Relaxed structures: In0.8125Ga0.1875As0.6875P0.3125/In0.3125Al0.6875As on InP(001)

Each layer is strained to the substrate's lattice, and an alloy is one quasirandom cell.

A superlattice of the two layers (Al15As42Ga5In28P6), relaxed in r2SCAN:
96
Lattice="8.3226 0 0 0 8.3226 0 0 0 35.0885" pbc="T T T"
In 0.001 8.282 0.667
In 4.151 8.292 0.724
In 0.041 4.195 0.781
Ga 4.106 4.202 0.795
As 2.06 0.004 2.243
P 2.175 4.177 2.184
As 6.145 4.253 2.225
As 6.252 8.229 2.264
In 2.099 2.145 3.727
In 6.23 2.084 3.723
In 2.099 6.196 3.714
Ga 6.223 6.239 3.7
As 8.223 6.237 5.133
As 4.261 6.254 5.178
As 4.172 2.071 5.307
As 8.316 2.079 5.28
In 4.208 4.204 6.786
In 8.274 4.211 6.763
In 4.153 8.28 6.83
In 8.32 8.266 6.804
As 2.069 4.177 8.265
P 2.075 8.297 8.292
As 6.253 4.272 8.395
As 6.236 8.206 8.416
In 2.057 2.048 9.78
In 6.27 2.094 9.823
In 2.088 6.264 9.814
Ga 6.232 6.22 9.878
P 4.246 6.153 11.233
P 8.232 6.252 11.178
P 0.004 2.065 11.286
As 4.163 2.177 11.346
In 0.01 4.194 12.678
Ga 4.155 4.25 12.689
In 4.206 8.249 12.696
In 8.268 8.285 12.713
P 2.187 4.2 14.026
As 6.147 4.261 14.166
As 2.091 8.315 14.184
As 6.219 8.221 14.342
In 2.142 2.185 15.597
In 2.116 6.164 15.629
In 6.196 2.134 15.71
Ga 6.201 6.184 15.709
As 0.041 2.114 17.145
As 8.254 6.194 17.059
As 4.222 6.122 17.189
As 4.132 2.2 17.301
In 0.03 8.288 18.623
In 0.017 4.185 18.71
Al 4.152 4.194 18.716
In 4.138 8.289 18.672
As 6.149 4.255 20.136
As 2.179 4.18 20.22
As 6.259 8.234 20.172
As 2.071 8.312 20.277
Al 2.096 2.094 21.594
In 6.232 2.091 21.605
Al 2.095 6.235 21.61
Al 6.234 6.237 21.567
As 8.305 6.232 22.938
As 0.103 2.088 23.048
As 4.186 6.247 22.957
As 4.062 2.078 23.071
Al 4.167 4.193 24.347
Al 8.321 4.19 24.342
Al 8.321 8.291 24.347
Al 4.166 8.292 24.352
As 6.233 0.002 25.733
As 6.246 4.159 25.716
As 2.08 4.272 25.653
As 2.09 8.213 25.67
In 2.096 2.089 27.106
Al 6.23 2.09 27.106
Al 2.092 6.233 27.103
Al 6.232 6.232 27.096
As 0.009 6.258 28.407
As 8.222 2.059 28.521
As 4.152 6.151 28.466
As 4.265 2.172 28.582
In 0.009 4.194 30.002
Al 4.161 4.197 29.977
In 4.163 8.289 30.003
In 0.003 8.283 30.069
As 6.136 4.288 31.418
As 2.192 4.158 31.478
As 2.117 0.009 31.635
As 6.213 8.212 31.596
Al 2.126 2.131 32.93
In 6.196 2.146 32.918
Al 2.119 6.199 32.895
Al 6.198 6.186 32.948
As 0.013 6.191 34.183
As 0.093 2.12 34.292
As 4.14 6.126 34.33
As 4.068 2.202 34.44
